Relaxed point defects in Ag2MgSiTe4 (I-42m)

Each is one defect in a periodic cell, named by the atoms that it adds and removes. Nearby atoms may have rearranged, and its site needn't be the most stable one. Unless it was free, the lattice is the bulk crystal's, which may come from another functional.

Te in place of one Si atom (Ag12Mg6Si5Te25, charge +2), relaxed in r2SCAN+rVV10:
48
Lattice="3.1336 -9.4008 -6.2722 3.1336 9.4008 -6.2722 9.4008 -3.1336 6.2722" pbc="T T T"
Ag 6.299 -3.193 -9.545
Te 7.767 1.599 -8.074
Te 4.66 -1.638 -8.044
Te 11.047 -1.48 -7.8
Te 4.78 4.839 -7.783
Te 7.635 -4.781 -7.747
Si 6.252 -6.321 -6.27
Mg 15.635 -3.163 -6.254
Te 6.247 -0.026 -6.284
Si 12.473 -0.025 -6.292
Si 6.27 6.242 -6.287
Mg 9.424 -3.163 -6.241
Mg 3.133 3.189 -6.206
Te 7.753 -7.694 -4.784
Te 11.058 -4.885 -4.771
Te 4.892 -4.778 -4.774
Te 13.959 -1.406 -4.788
Te 11.07 1.472 -4.806
Te 7.713 4.806 -4.793
Te 4.853 7.698 -4.791
Te 7.896 -1.497 -4.493
Te 4.788 1.611 -4.481
Ag 12.486 -3.121 -3.256
Ag 6.326 -9.41 -3.207
Ag 3.07 -6.106 -3.249
Ag 9.411 -6.295 -3.103
Ag 6.288 -3.145 -3.061
Ag 3.092 0.007 -3.065
Ag 9.383 6.243 -3.144
Ag 9.582 0.055 -2.996
Ag 6.334 3.291 -2.97
Te 10.797 -8.018 -1.525
Te 8.02 -4.575 -1.518
Te 4.566 -1.703 -1.502
Te 1.628 1.694 -1.489
Te 7.965 1.675 -1.498
Te 10.833 4.57 -1.514
Te 10.948 -1.723 -1.45
Mg 12.448 -6.345 -0.014
Mg 6.276 -6.233 -0.049
Si 9.436 -3.145 0.024
Mg 6.28 -0.04 0.007
Si 9.401 3.141 -0.011
Te 10.882 -4.582 1.524
Te 7.964 -1.735 1.509
Te 10.76 1.673 1.525
Ag 9.381 -6.258 3.111
Ag 9.351 -0.044 3.131

Ag in place of one Te atom (Ag13Mg6Si6Te23, charge -1), relaxed in r2SCAN+rVV10:
48
Lattice="3.1336 -9.4008 -6.2722 3.1336 9.4008 -6.2722 9.4008 -3.1336 6.2722" pbc="T T T"
Mg 6.275 0.063 -12.341
Ag 6.262 -2.904 -9.379
Te 7.757 -4.73 -7.912
Te 10.863 -1.25 -7.947
Te 5.016 4.568 -7.861
Ag 7.32 1.009 -7.671
Te 4.737 -1.44 -7.63
Mg 9.111 2.843 -6.818
Si 6.341 -6.173 -6.398
Mg 9.351 -3.021 -6.286
Si 12.441 -0.013 -6.327
Mg 3.206 3.051 -6.228
Si 6.239 6.165 -6.237
Si 6.196 -0.084 -5.942
Te 7.898 -7.554 -4.958
Te 4.92 -4.662 -4.957
Te 10.945 1.497 -4.948
Te 7.798 4.66 -4.917
Te 11.218 -4.657 -4.826
Te 14.025 -1.204 -4.675
Te 4.992 7.816 -4.663
Te 7.663 -1.583 -4.509
Te 4.667 1.335 -4.495
Ag 6.044 -8.567 -3.26
Ag 3.988 -6.498 -3.211
Ag 9.573 -6.144 -3.219
Ag 9.485 0.002 -3.16
Ag 6.307 3.124 -3.184
Ag 12.666 -3.009 -3.086
Ag 9.232 6.24 -3.072
Ag 2.905 -0.11 -2.973
Ag 12.496 2.877 -3.027
Ag 6.216 -3.29 -2.917
Te 10.8 -8.044 -1.607
Te 7.99 -4.727 -1.469
Te 4.51 -1.746 -1.473
Te 8.031 1.719 -1.526
Te 10.924 4.633 -1.513
Te 10.819 -1.729 -1.438
Te 1.612 1.751 -1.448
Mg 12.37 -6.304 -0.081
Mg 6.325 -0.052 -0.088
Si 9.36 -3.213 0.041
Si 9.458 3.187 -0.018
Te 7.908 -1.759 1.533
Te 10.946 1.782 1.49
Te 10.74 -4.694 1.568
Ag 9.458 0.012 2.983

Ag in place of one Te atom (Ag13Mg6Si6Te23, charge -3), loosely relaxed in r2SCAN+rVV10:
48
Lattice="3.1336 -9.4008 -6.2722 3.1336 9.4008 -6.2722 9.4008 -3.1336 6.2722" pbc="T T T"
Mg 6.269 0.077 -12.224
Ag 6.222 -2.798 -9.397
Ag 6.458 0.195 -9.093
Ag 7.251 2.819 -8.651
Te 10.844 -1.271 -7.963
Te 7.648 -4.801 -7.904
Te 5.121 4.568 -7.885
Te 4.427 -1.779 -7.555
Si 6.118 -0.014 -6.566
Mg 9.3 -3.061 -6.379
Si 6.283 -6.256 -6.309
Mg 3.203 3.144 -6.332
Si 12.348 -0.031 -6.241
Si 6.358 6.138 -6.16
Te 11.135 -4.696 -4.853
Te 7.643 -1.369 -4.884
Te 10.953 1.618 -4.866
Te 8.002 4.626 -4.867
Te 7.7 -7.722 -4.803
Te 4.779 1.405 -4.798
Te 4.813 -4.964 -4.704
Te 14.067 -1.213 -4.632
Te 4.98 7.943 -4.601
Ag 9.451 -6.201 -3.257
Ag 6.284 3.175 -3.269
Ag 6.311 -3.134 -3.246
Ag 9.41 0.014 -3.22
Ag 12.78 -3.145 -3.14
Ag 3.159 -0.016 -3.069
Ag 9.343 6.292 -3.06
Ag 12.59 2.925 -2.988
Ag 6.026 -8.504 -2.482
Te 10.882 -1.679 -1.561
Te 10.705 -8.041 -1.546
Te 8.001 -4.556 -1.549
Te 4.628 -1.766 -1.515
Te 1.646 1.671 -1.468
Te 7.957 1.723 -1.53
Te 10.951 4.633 -1.453
Mg 6.129 -6.506 -0.504
Si 9.42 -3.129 -0.026
Mg 6.26 -0.018 -0.043
Si 9.418 3.175 -0.032
Mg 12.233 -6.57 0.238
Te 7.97 -1.679 1.507
Te 10.92 1.779 1.477
Te 10.757 -4.572 1.614
Ag 9.455 0.056 3.106

Ag in place of one Te atom (Ag13Mg6Si6Te23, charge -2, atomic moments summing to 0.5 μB), loosely relaxed in r2SCAN+rVV10:
48
Lattice="3.1336 -9.4008 -6.2722 3.1336 9.4008 -6.2722 9.4008 -3.1336 6.2722" pbc="T T T"
Mg 6.274 0.074 -12.237
Ag 6.264 -2.817 -9.393
Ag 6.476 0.125 -8.951
Ag 7.152 2.782 -8.85
Te 10.841 -1.279 -7.965
Te 7.67 -4.779 -7.863
Te 5.064 4.571 -7.897
Te 4.561 -1.665 -7.54
Si 6.234 0.048 -6.384
Si 6.284 -6.238 -6.308
Mg 9.321 -3.055 -6.317
Si 12.369 -0.02 -6.296
Mg 3.193 3.117 -6.29
Si 6.313 6.141 -6.222
Te 10.924 1.564 -4.918
Te 7.903 4.626 -4.906
Te 7.721 -7.686 -4.805
Te 11.183 -4.676 -4.828
Te 7.648 -1.426 -4.759
Te 4.816 -4.901 -4.739
Te 14.046 -1.182 -4.663
Te 4.753 1.397 -4.712
Te 5.013 7.878 -4.652
Ag 9.482 -6.179 -3.274
Ag 9.433 -0.004 -3.174
Ag 6.269 3.165 -3.219
Ag 6.268 -3.167 -3.148
Ag 12.816 -3.107 -3.129
Ag 9.311 6.269 -3.104
Ag 3.096 -0.029 -3.028
Ag 12.54 2.935 -3.049
Ag 5.998 -8.55 -2.66
Te 10.732 -8.03 -1.585
Te 8 -4.597 -1.541
Te 4.597 -1.745 -1.493
Te 10.883 -1.712 -1.531
Te 1.631 1.692 -1.452
Te 7.981 1.729 -1.522
Te 10.941 4.643 -1.477
Mg 6.076 -6.506 -0.544
Si 9.405 -3.148 -0.015
Mg 6.281 -0.006 -0.032
Si 9.436 3.187 -0.027
Mg 12.272 -6.511 0.155
Te 7.966 -1.695 1.512
Te 10.936 1.794 1.486
Te 10.769 -4.595 1.587
Ag 9.472 0.054 3.071

Ag in place of one Mg atom (Ag13Mg5Si6Te24, charge -1), relaxed in r2SCAN+rVV10:
48
Lattice="3.1336 -9.4008 -6.2722 3.1336 9.4008 -6.2722 9.4008 -3.1336 6.2722" pbc="T T T"
Ag 6.297 -3.126 -9.427
Ag 9.393 -0.031 -9.426
Te 7.714 -4.821 -7.782
Te 4.817 -1.448 -7.797
Te 11.092 -1.439 -7.779
Te 7.704 1.433 -7.796
Te 4.82 4.821 -7.785
Si 6.258 -6.295 -6.31
Mg 9.414 -3.138 -6.276
Si 6.266 -0.008 -6.287
Mg 9.397 3.119 -6.274
Si 12.549 -0.024 -6.243
Si 6.25 6.262 -6.245
Te 7.702 -7.702 -4.762
Te 4.844 -4.835 -4.78
Te 11.109 -4.833 -4.775
Te 7.714 -1.433 -4.771
Te 13.992 -1.442 -4.774
Te 4.835 1.436 -4.776
Te 11.104 1.449 -4.768
Te 7.728 4.825 -4.769
Te 4.825 7.711 -4.787
Ag 3.124 -6.253 -3.152
Ag 12.54 -3.103 -3.16
Ag 9.422 -6.272 -3.144
Ag 6.264 -3.13 -3.144
Ag 3.143 0.034 -3.118
Ag 9.414 0.019 -3.137
Ag 6.271 3.143 -3.146
Ag 12.513 3.148 -3.119
Ag 9.41 6.256 -3.118
Te 10.84 -7.973 -1.502
Te 7.958 -4.584 -1.518
Te 4.565 -1.709 -1.503
Te 10.834 -1.702 -1.506
Te 1.672 1.674 -1.496
Te 7.929 1.668 -1.507
Te 10.84 4.578 -1.496
Mg 12.532 -6.278 0.001
Si 9.397 -3.144 0.006
Mg 6.246 -0.019 0.019
Mg 12.528 0.005 0
Si 9.405 3.134 -0.039
Ag 12.52 6.252 0.006
Te 10.848 -4.568 1.516
Te 7.973 -1.698 1.519
Te 10.839 1.706 1.494
Ag 9.44 0.006 3.14

Mg in place of one Te atom (Ag12Mg7Si6Te23, charge +2), relaxed in r2SCAN+rVV10:
48
Lattice="3.1336 -9.4008 -6.2722 3.1336 9.4008 -6.2722 9.4008 -3.1336 6.2722" pbc="T T T"
Ag 6.162 -3.221 -9.316
Mg 7.468 1.231 -8.568
Te 7.71 -4.864 -7.787
Te 4.74 -1.493 -7.788
Te 11.009 -1.379 -7.801
Te 4.889 4.775 -7.793
Si 6.295 0.03 -6.451
Si 6.267 -6.266 -6.272
Mg 9.372 -3.154 -6.284
Mg 3.127 -3.141 -6.188
Mg 3.158 3.153 -6.228
Te 13.911 -1.581 -4.859
Te 7.66 -1.436 -4.88
Te 4.828 1.362 -4.861
Te 11.077 -4.832 -4.799
Te 10.959 1.352 -4.793
Te 7.619 4.675 -4.782
Te 4.647 7.564 -4.836
Te 4.956 -4.77 -4.685
Te 7.712 -7.568 -4.623
Ag 6.412 -9.648 -3.563
Ag 2.908 -6.058 -3.538
Ag 12.493 2.992 -3.195
Ag 9.24 6.22 -3.167
Ag 12.476 -3.172 -3.113
Ag 9.249 -0.081 -3.119
Ag 3.179 -0.036 -3.134
Ag 6.168 2.984 -3.121
Ag 9.492 -6.171 -2.996
Ag 6.367 -3.033 -3.014
Te 10.765 4.493 -1.596
Te 10.887 -7.96 -1.474
Te 10.897 -1.592 -1.531
Te 7.868 1.615 -1.478
Te 1.74 1.685 -1.526
Te 8.004 -4.526 -1.387
Te 4.619 -1.64 -1.428
Si 9.383 -9.343 -0.018
Si 3.205 -3.149 0.002
Si 9.51 -3.043 -0.029
Si 9.33 3.063 -0.013
Mg 6.261 0.003 0.18
Mg 7.31 -5.209 1.232
Te 10.798 1.669 1.494
Te 10.814 -4.564 1.553
Te 7.99 -1.768 1.582
Ag 9.408 -0.02 3.165
Mg 9.392 -3.175 6.103

Mg in place of one Te atom (Ag12Mg7Si6Te23, charge -2), loosely relaxed in r2SCAN+rVV10:
48
Lattice="3.1336 -9.4008 -6.2722 3.1336 9.4008 -6.2722 9.4008 -3.1336 6.2722" pbc="T T T"
Mg 6.263 0.069 -12.393
Ag 6.255 -2.823 -9.359
Mg 6.467 0.24 -8.848
Te 10.8 -1.257 -8.002
Te 7.708 -4.781 -7.905
Te 5.076 4.551 -7.901
Te 4.519 -1.709 -7.534
Mg 9.332 -3.039 -6.355
Si 6.3 -6.219 -6.344
Si 6.179 -0.054 -6.265
Si 12.333 -0.05 -6.256
Mg 3.214 3.105 -6.298
Si 6.289 6.104 -6.145
Te 10.89 1.615 -4.949
Te 7.96 4.576 -4.929
Te 7.766 -7.637 -4.842
Te 4.864 -4.815 -4.804
Te 11.203 -4.639 -4.839
Te 7.689 -1.428 -4.709
Te 4.771 1.384 -4.67
Te 14.191 -1.27 -4.592
Te 4.922 8.027 -4.567
Ag 9.513 -6.126 -3.268
Ag 9.486 0.062 -3.158
Ag 6.342 3.159 -3.215
Ag 6.309 -3.16 -3.081
Ag 12.791 -3.088 -3.069
Ag 9.254 6.274 -3.1
Ag 3.1 -0.074 -3.025
Ag 12.544 2.87 -3.046
Ag 5.994 -8.481 -2.744
Ag 4.064 -6.539 -2.704
Te 10.678 -8.074 -1.597
Te 7.997 -4.637 -1.505
Te 4.566 -1.785 -1.452
Te 10.868 -1.704 -1.513
Te 1.651 1.726 -1.51
Te 7.987 1.716 -1.479
Te 10.92 4.619 -1.531
Mg 5.98 -6.595 -0.633
Si 9.396 -3.173 -0.001
Mg 6.268 -0.043 -0.029
Si 9.45 3.196 -0.018
Mg 12.203 -6.55 0.123
Te 7.958 -1.714 1.522
Te 10.958 1.8 1.486
Te 10.765 -4.618 1.6
Ag 9.447 0.074 3.04

Mg in place of one Te atom (Ag12Mg7Si6Te23, charge +1, atomic moments summing to 0.4 μB), relaxed in r2SCAN+rVV10:
48
Lattice="3.1336 -9.4008 -6.2722 3.1336 9.4008 -6.2722 9.4008 -3.1336 6.2722" pbc="T T T"
Ag 6.176 -3.124 -9.338
Mg 7.345 1.084 -8.536
Te 10.956 -1.384 -7.852
Te 7.696 -4.831 -7.822
Te 4.899 4.711 -7.815
Te 4.714 -1.509 -7.713
Si 6.289 0.016 -6.35
Si 6.278 -6.253 -6.297
Mg 9.344 -3.14 -6.283
Mg 3.185 3.136 -6.192
Te 11.108 -4.788 -4.81
Te 7.672 -1.464 -4.792
Te 13.893 -1.504 -4.845
Te 4.79 1.339 -4.763
Te 10.926 1.381 -4.848
Te 7.645 4.633 -4.821
Te 4.73 7.607 -4.819
Te 7.796 -7.559 -4.74
Te 4.964 -4.742 -4.747
Ag 6.397 -9.499 -3.543
Ag 3.034 -6.12 -3.51
Ag 12.47 2.945 -3.153
Ag 9.224 6.197 -3.16
Ag 12.537 -3.158 -3.094
Ag 9.322 -0.062 -3.118
Ag 3.105 -0.046 -3.098
Ag 6.177 3.016 -3.116
Ag 9.506 -6.152 -3.041
Ag 6.355 -3.069 -2.998
Te 10.801 4.525 -1.57
Te 10.847 -7.983 -1.51
Te 4.586 -1.674 -1.461
Te 10.921 -1.6 -1.509
Te 7.911 1.638 -1.503
Te 1.694 1.695 -1.503
Te 8.011 -4.543 -1.396
Si 9.331 -9.364 -0.055
Si 3.19 -3.193 -0.014
Si 9.508 -3.054 -0.036
Si 9.348 3.085 -0.015
Mg 12.482 -6.322 0.072
Mg 6.263 -0.013 0.085
Mg 7.347 -5.188 1.239
Te 10.819 1.697 1.501
Te 10.779 -4.594 1.555
Te 7.968 -1.772 1.552
Ag 9.402 -0.02 3.121
Mg 9.395 -3.142 6.214

Mg in place of one Te atom (Ag12Mg7Si6Te23, charge -1, atomic moments summing to 0.4 μB), relaxed in r2SCAN+rVV10:
48
Lattice="3.1336 -9.4008 -6.2722 3.1336 9.4008 -6.2722 9.4008 -3.1336 6.2722" pbc="T T T"
Mg 6.267 0.067 -12.431
Ag 6.279 -2.815 -9.367
Mg 6.471 0.223 -8.806
Te 10.808 -1.277 -7.976
Te 7.706 -4.763 -7.874
Te 5.047 4.562 -7.899
Te 4.577 -1.655 -7.54
Si 6.301 -6.211 -6.331
Mg 9.332 -3.059 -6.294
Si 12.36 -0.045 -6.313
Mg 3.192 3.088 -6.271
Si 6.227 -0.026 -6.195
Si 6.277 6.131 -6.221
Te 10.917 1.533 -4.942
Te 7.871 4.622 -4.935
Te 7.771 -7.627 -4.83
Te 4.853 -4.806 -4.803
Te 11.221 -4.652 -4.816
Te 7.674 -1.463 -4.65
Te 14.116 -1.23 -4.667
Te 4.759 1.384 -4.641
Te 4.962 7.949 -4.637
Ag 9.52 -6.131 -3.258
Ag 6.311 3.164 -3.192
Ag 12.814 -3.068 -3.081
Ag 9.474 0.029 -3.134
Ag 12.534 2.901 -3.071
Ag 9.264 6.275 -3.126
Ag 6.272 -3.193 -3.039
Ag 3.07 -0.06 -3.016
Ag 5.984 -8.526 -2.803
Ag 4.046 -6.553 -2.743
Te 10.715 -8.072 -1.606
Te 7.991 -4.656 -1.498
Te 4.556 -1.751 -1.459
Te 10.866 -1.73 -1.501
Te 1.65 1.743 -1.499
Te 7.99 1.725 -1.492
Te 10.908 4.62 -1.546
Mg 6 -6.584 -0.595
Si 9.388 -3.181 0.007
Mg 6.286 -0.02 -0.021
Si 9.451 3.193 -0.019
Mg 12.231 -6.514 0.107
Te 7.959 -1.713 1.52
Te 10.965 1.808 1.486
Te 10.772 -4.62 1.59
Ag 9.471 0.069 3.019

Mg in place of one Te atom (Ag12Mg7Si6Te23, charge -3, atomic moments summing to 0.6 μB), relaxed in r2SCAN+rVV10:
48
Lattice="3.1336 -9.4008 -6.2722 3.1336 9.4008 -6.2722 9.4008 -3.1336 6.2722" pbc="T T T"
Mg 6.24 0.089 -12.342
Te 7.998 -1.248 -10.704
Ag 6.219 -2.831 -9.344
Mg 6.485 0.28 -8.799
Te 10.748 -1.28 -8.086
Te 5.079 4.536 -7.965
Te 7.698 -4.791 -7.919
Te 4.493 -1.754 -7.483
Mg 9.326 -3.018 -6.411
Mg 3.243 3.116 -6.359
Si 6.292 -6.224 -6.348
Si 12.376 -0.199 -6.292
Si 6.145 -0.082 -6.255
Si 6.212 6.11 -6.135
Te 10.948 1.543 -4.982
Te 7.964 4.575 -4.969
Te 11.205 -4.608 -4.869
Te 7.77 -7.63 -4.848
Te 4.851 -4.834 -4.803
Te 7.691 -1.442 -4.72
Te 4.755 1.396 -4.679
Te 14.311 -1.299 -4.396
Ag 9.523 -6.101 -3.292
Ag 9.485 0.072 -3.181
Ag 6.358 3.173 -3.241
Ag 6.283 -3.162 -3.093
Ag 12.534 2.867 -3.08
Ag 9.247 6.266 -3.149
Ag 12.788 -3.134 -3.028
Ag 3.106 -0.075 -3.007
Ag 6.019 -8.461 -2.701
Ag 4.115 -6.512 -2.626
Te 10.657 -8.067 -1.631
Te 7.996 -4.629 -1.513
Te 10.861 -1.701 -1.524
Te 1.63 1.727 -1.51
Te 7.992 1.725 -1.486
Te 10.933 4.644 -1.536
Te 4.577 -1.776 -1.442
Mg 6.032 -6.618 -0.585
Si 9.394 -3.166 -0.009
Mg 6.264 -0.039 -0.043
Si 9.459 3.216 -0.035
Mg 12.157 -6.589 0.132
Te 7.969 -1.697 1.515
Te 10.974 1.804 1.453
Te 10.759 -4.605 1.601
Ag 9.448 0.114 3.038

Mg in place of one Ag atom (Ag11Mg7Si6Te24, charge +1), relaxed in r2SCAN+rVV10:
48
Lattice="3.1336 -9.4008 -6.2722 3.1336 9.4008 -6.2722 9.4008 -3.1336 6.2722" pbc="T T T"
Ag 6.279 -3.147 -9.402
Te 7.692 -4.837 -7.762
Te 4.826 -1.451 -7.797
Te 11.087 -1.439 -7.783
Te 7.72 1.436 -7.769
Te 4.803 4.82 -7.775
Si 6.27 -6.31 -6.28
Mg 9.398 -3.141 -6.26
Si 6.229 -0.014 -6.258
Te 4.838 -4.808 -4.769
Te 11.116 -4.819 -4.767
Te 13.983 -1.457 -4.783
Te 7.704 -1.421 -4.77
Te 4.829 1.447 -4.756
Te 11.103 1.422 -4.752
Te 4.838 7.672 -4.77
Te 7.712 -7.703 -4.749
Te 7.718 4.823 -4.743
Ag 6.262 -9.412 -3.167
Mg 3.136 -6.265 -3.138
Ag 9.423 -6.251 -3.149
Ag 6.281 -3.105 -3.114
Ag 12.533 -3.131 -3.118
Ag 3.135 0.009 -3.138
Ag 9.394 0.01 -3.123
Ag 6.261 3.143 -3.121
Te 10.841 -7.962 -1.523
Te 7.957 -4.588 -1.52
Te 4.567 -1.688 -1.508
Te 10.825 -1.702 -1.516
Te 1.675 1.686 -1.519
Te 7.946 1.691 -1.509
Te 10.835 4.56 -1.52
Si 9.391 -9.381 -0.023
Mg 6.301 -6.247 0.036
Mg 12.5 -6.241 -0.018
Si 3.174 -3.145 0.011
Si 9.39 -3.142 -0.005
Mg 0.024 -0.052 -0.028
Mg 6.272 -0.004 0.013
Mg 12.485 -0.033 0.025
Si 9.397 3.124 -0.003
Te 10.842 -4.559 1.507
Te 7.969 -1.699 1.505
Te 10.843 1.704 1.511
Ag 9.394 -6.255 3.111
Ag 6.283 -3.117 3.139
Ag 9.401 0.006 3.119

Si in place of one Ag atom (Ag11Mg6Si7Te24, charge +3), relaxed in r2SCAN+rVV10:
48
Lattice="3.1336 -9.4008 -6.2722 3.1336 9.4008 -6.2722 9.4008 -3.1336 6.2722" pbc="T T T"
Ag 6.295 -3.195 -9.395
Si 6.254 3.13 -9.413
Te 7.615 1.451 -7.95
Te 4.897 4.749 -7.929
Te 4.795 -1.546 -7.783
Te 11.139 -1.454 -7.744
Te 7.609 -4.851 -7.646
Si 6.094 -0.013 -6.274
Si 6.263 -6.428 -6.221
Mg 9.396 -3.147 -6.241
Mg 3.24 9.287 -6.212
Te 11.196 -4.761 -4.785
Te 7.659 -1.371 -4.84
Te 11.003 1.419 -4.783
Te 4.797 1.499 -4.754
Te 4.909 7.543 -4.766
Te 7.779 -7.703 -4.685
Te 7.765 4.755 -4.74
Te 4.772 -4.893 -4.597
Te 14.02 -1.38 -4.618
Ag 6.318 -9.456 -3.197
Ag 9.526 -6.186 -3.159
Ag 6.261 -3.04 -3.123
Ag 9.295 0.009 -3.117
Ag 3.078 0.067 -3.145
Ag 6.205 3.2 -3.068
Ag 12.561 -3.147 -3.038
Te 7.977 -4.549 -1.594
Te 10.772 -1.699 -1.566
Te 10.884 -7.961 -1.534
Te 4.564 -1.615 -1.53
Te 1.609 1.684 -1.47
Te 7.943 1.755 -1.513
Te 10.925 4.564 -1.497
Mg 6.331 -6.193 -0.067
Si 9.384 -9.289 -0.028
Mg 12.406 -6.222 0.048
Si 3.321 -3.167 -0.005
Si 9.358 -3.117 -0.018
Mg 12.437 -0.095 -0.034
Mg 6.317 0.023 0.009
Si 9.442 3.138 -0.016
Te 10.794 -4.518 1.524
Te 7.945 -1.694 1.507
Te 10.895 1.698 1.469
Ag 9.362 -6.31 3.047
Ag 9.428 0.014 3.055
Ag 6.317 -3.155 3.163

Si in place of one Ag atom (Ag11Mg6Si7Te24, charge +2, atomic moments summing to 0.6 μB), relaxed in r2SCAN+rVV10:
48
Lattice="3.1336 -9.4008 -6.2722 3.1336 9.4008 -6.2722 9.4008 -3.1336 6.2722" pbc="T T T"
Ag 6.285 -3.156 -9.401
Te 4.805 -1.505 -7.778
Te 11.114 -1.462 -7.771
Te 7.652 1.399 -7.832
Te 4.83 4.791 -7.834
Te 7.677 -4.834 -7.732
Si 6.281 -6.346 -6.275
Mg 9.404 -3.15 -6.245
Si 6.171 -0.051 -6.236
Mg 3.211 9.336 -6.245
Te 11.179 -4.778 -4.771
Te 7.676 -1.443 -4.77
Te 11.036 1.409 -4.774
Te 7.745 4.793 -4.757
Te 4.881 7.632 -4.753
Te 7.75 -7.677 -4.724
Te 4.813 -4.832 -4.739
Te 13.991 -1.403 -4.708
Te 4.819 1.455 -4.746
Ag 6.313 -9.409 -3.173
Ag 9.495 -6.203 -3.16
Si 3.141 -6.253 -3.136
Ag 6.238 -3.108 -3.092
Ag 12.56 -3.12 -3.059
Ag 3.092 0.047 -3.135
Ag 9.328 0.008 -3.118
Ag 6.249 3.17 -3.116
Te 7.969 -4.581 -1.554
Te 10.855 -7.97 -1.536
Te 10.784 -1.701 -1.538
Te 4.554 -1.646 -1.519
Te 1.64 1.702 -1.498
Te 7.946 1.731 -1.505
Te 10.904 4.565 -1.501
Si 9.379 -9.34 -0.034
Mg 6.3 -6.236 -0.036
Mg 12.429 -6.229 0.005
Si 3.235 -3.147 0.008
Si 9.362 -3.132 -0.007
Mg 12.464 -0.086 0.001
Mg 6.286 0.018 0.01
Si 9.431 3.135 -0.01
Te 10.811 -4.536 1.519
Te 7.947 -1.692 1.504
Te 10.882 1.703 1.487
Ag 9.373 -6.298 3.059
Ag 9.416 0.014 3.072
Ag 6.312 -3.155 3.153

One Ag vacancy (Ag31Mg16Si16Te64, charge -1), relaxed in r2SCAN+rVV10:
127
Lattice="12.5344 12.5344 0 -12.5344 12.5344 0 0 12.5344 12.5444" pbc="T T T"
Si -3.126 9.364 0.017
Si 3.111 9.376 0.001
Si 9.409 9.425 0
Mg 6.26 12.514 0
Si -9.417 15.681 0.042
Si 9.395 15.651 0.037
Mg 6.242 18.795 0.001
Si 3.111 21.964 0.017
Mg 0.038 6.141 0.128
Mg 12.479 12.635 0.127
Te -1.721 7.9 1.539
Te 4.549 7.934 1.516
Te -4.569 10.823 1.513
Te 1.674 10.825 1.507
Te 7.993 10.871 1.527
Te -7.944 14.199 1.497
Te -1.692 14.22 1.502
Te 4.568 14.221 1.503
Te -4.568 17.107 1.505
Te 1.694 17.113 1.508
Te 7.935 17.129 1.509
Te -1.679 20.506 1.501
Te 4.569 20.511 1.509
Te 1.72 23.431 1.543
Te 10.944 14.481 1.633
Te 1.573 4.311 1.654
Ag 2.999 6.205 3.011
Ag 9.54 12.612 3.04
Ag -0.026 9.384 3.133
Ag 6.264 9.414 3.099
Ag 3.118 12.529 3.128
Ag -3.152 12.55 3.14
Ag -6.294 15.697 3.134
Ag -0.004 15.682 3.135
Ag 6.28 15.653 3.145
Ag -3.134 18.827 3.127
Ag 3.144 18.812 3.142
Ag 0.021 21.967 3.128
Ag 9.448 18.69 3.25
Ag 6.256 21.954 3.166
Ag 3.069 25.218 3.25
Te 11.325 17.24 4.622
Te 1.18 26.62 4.631
Te 7.747 13.942 4.729
Te -7.773 17.38 4.729
Te 1.445 7.706 4.758
Te -1.457 11.091 4.767
Te 4.825 11.09 4.759
Te -4.85 13.986 4.763
Te 1.431 13.972 4.763
Te 4.826 17.345 4.773
Te -1.456 17.36 4.768
Te -4.856 20.232 4.752
Te 1.434 20.237 4.765
Te 7.712 20.22 4.754
Te -1.465 23.606 4.774
Te 4.788 23.655 4.76
Mg 9.495 15.702 6.148
Mg 3.013 28.152 6.145
Si 6.285 12.541 6.25
Si -6.304 18.779 6.247
Si 12.497 18.784 6.227
Si 0.018 25.073 6.236
Mg 3.121 9.392 6.257
Si -0.011 12.533 6.274
Mg -3.144 15.657 6.279
Mg 3.132 15.653 6.28
Si -0.001 18.793 6.277
Si 6.278 18.787 6.277
Mg -3.145 21.907 6.264
Mg 3.138 21.922 6.278
Mg 9.379 21.931 6.278
Si 6.236 25.087 6.273
Te 7.753 17.329 7.734
Te 4.769 26.546 7.733
Te 1.44 29.905 7.75
Te 1.444 11.096 7.776
Te -1.436 13.98 7.792
Te 4.845 13.972 7.776
Te 1.438 17.35 7.79
Te -4.849 17.353 7.767
Te -7.718 20.234 7.77
Te -1.447 20.227 7.786
Te 4.837 20.226 7.791
Te 11.09 20.253 7.767
Te -4.828 23.616 7.77
Te 1.444 23.614 7.768
Te 7.692 23.65 7.78
Te -1.453 26.494 7.753
Ag -0.022 9.434 9.42
Ag 3.131 12.563 9.411
Ag 6.283 15.691 9.398
Ag -3.151 18.791 9.412
Ag 3.128 18.809 9.432
Ag 9.392 18.817 9.393
Ag -6.282 21.935 9.397
Ag 0.015 21.918 9.419
Ag 6.258 21.956 9.411
Ag -3.119 25.062 9.398
Ag 3.129 25.084 9.39
Ag 9.397 25.087 9.427
Ag -0.006 28.209 9.364
Ag 6.239 28.196 9.398
Ag 3.102 31.353 9.4
Ag -0.004 15.677 9.452
Te 4.571 17.101 11.05
Te -4.592 20.488 11.041
Te 7.963 20.511 11.041
Te -1.701 23.346 11.038
Te -7.969 23.372 11.031
Te 4.543 23.364 11.038
Te -4.57 26.751 11.032
Te 1.671 26.76 11.029
Te -1.696 29.639 11.017
Te 4.548 29.643 11.027
Te 1.677 33.046 11.047
Te 1.692 14.213 11.067
Te -1.718 17.114 11.059
Te 1.649 20.436 11.092
Te 10.863 23.427 11.08
Te 7.933 26.759 11.052
Mg 6.264 18.798 12.54
Mg -6.259 25.05 12.541
Mg -0.009 25.049 12.533
Si -3.131 28.202 12.534
Si 3.12 28.195 12.538
Mg -0.007 31.33 12.534
